Relaxed surfaces of Mo3N12Si6K (P-62m)

Miller indices refer to the conventional cell with roughly a = 5.0 Å, c = 11.6 Å. A slab's termination, or an adsorbate's site, needn't be the most stable one. Unless it was free, the lattice is the bulk crystal's, which may come from another functional.

A (0001) slab (2 K, 6 Mo, 24 N and 12 Si atoms), relaxed in r2SCAN+rVV10:
44
Lattice="5.0211 0 0 0 8.6968 0 0 0 27.9722" pbc="T T F"
K 4.987 0 7.816
N 3.355 0 10.502
N 0.833 1.44 10.494
N 3.351 2.894 10.509
N 0.839 4.348 10.503
N 3.351 5.803 10.509
N 0.833 7.256 10.494
Si 1.678 0 11.041
Si 4.184 1.456 11.046
Si 1.676 2.901 11.016
Si 4.188 4.348 11.018
Si 1.676 5.795 11.016
Si 4.184 7.241 11.046
N 1.673 2.892 12.739
N 4.187 4.348 12.741
N 1.673 5.804 12.739
N 1.675 0 12.753
N 4.188 1.445 12.757
N 4.188 7.252 12.757
Mo 0.002 0 13.998
Mo 2.512 1.449 13.989
Mo 0.001 2.899 13.983
Mo 2.512 4.348 13.974
Mo 0.001 5.798 13.983
Mo 2.512 7.248 13.989
N 1.677 0 15.231
N 4.183 1.456 15.233
N 1.677 2.904 15.215
N 4.186 4.348 15.219
N 1.677 5.793 15.215
N 4.183 7.241 15.233
Si 1.673 2.893 16.926
Si 4.189 4.348 16.932
Si 1.673 5.804 16.926
Si 1.677 0 16.955
Si 4.186 1.447 16.956
Si 4.186 7.25 16.956
N 3.35 0 17.469
N 0.841 1.454 17.463
N 3.344 2.908 17.478
N 0.845 4.348 17.47
N 3.344 5.789 17.478
N 0.841 7.243 17.463
K 2.476 4.348 20.156
